Crystal record: Fr2CsH3 (I4/mmm)

Fr2CsH3 was modelled from Fr2RbH3 (I4/mmm; itself a constructed crystal) by replacing Rb by Cs.

Our DFT code relaxed the cell in r2SCAN, with our DFT code's soft PAW datasets, plane waves to 500 eV, Gaussian smearing of 0.02 eV. That geometry also served for the hybrid HSE06 (our DFT code). A copy was also relaxed with PBEsol (VASP) and LDA+SOC (our DFT code).

Computing times, on virtual CPUs of a shared AMD EPYC server
Method | k-points | One run
r2SCAN (our DFT code) | 6×6×6 | 56 s on 1 CPU
PBEsol (VASP) | 6×6×6 | not given
LDA+SOC (our DFT code) | 6×6×6 | 54 s on 1 CPU
r2SCAN+D3(BJ)-ATM (our DFT code) | 6×6×6 | 41 s on 1 CPU
TASK (VASP) | 6×6×6 | not given
HSE06 (our DFT code) | 3×3×3 | 38 s on 1 CPU
DD-r2SCANH (our DFT code) | 3×3×3 | 71 s on 1 CPU
One run is the wall time to compute the 6-atom cell from scratch, at fixed geometry with those k-points, plus any analysis of its bands, orbitals and charges, which differs between methods. One run of DD-r2SCANH (our DFT code) leaves out the run for its permittivity.

The crystal is tetragonal (I4/mmm). Its primitive cell in fractional coordinates:
a, b, c = 4.573, 4.573, 10.222 Å; α, β, γ = 102.93°, 77.07°, 90°
H 0.5 0.5 0
H 0.1644 0.8356 0.6712
H 0.8356 0.1644 0.3288
Cs 0 0 0
Fr 0.3334 0.6666 0.3331
Fr 0.6666 0.3334 0.6669

Fr has 6 H at 3.23 to 3.28 Å; Cs has 6 H at 3.19 to 3.23 Å.

Property | r2SCAN | HSE06 | PBEsol | LDA+SOC
Band gap (eV) | 2.40 | 2.94 | 1.74 | 1.42
Formation energy (eV/atom) | −0.218 | n/a | −0.146 | −0.237
Volume per atom (Å³) | 33.80 | n/a | 31.62 | 29.21
Mean static permittivity | 9.8 | n/a | n/a | n/a
Bulk modulus (GPa) | n/a | n/a | 10 | 12
Harmonic-mean electron mass (m_e) | 0.421 | n/a | 0.381 | 0.348
Harmonic-mean hole mass (m_e) | 0.66 | n/a | 0.53 | 0.45

In r2SCAN the gap is direct; the valence edge is mainly H s; the conduction edge is mainly Fr s and Cs s. TASK in the program VASP disagrees on the band gap, giving 4.36 eV. The hybrid DD-r2SCANH in our DFT code disagrees on the band gap, giving 4.21 eV.

At 0 K, r2SCAN finds no imaginary vibration at the zone centre.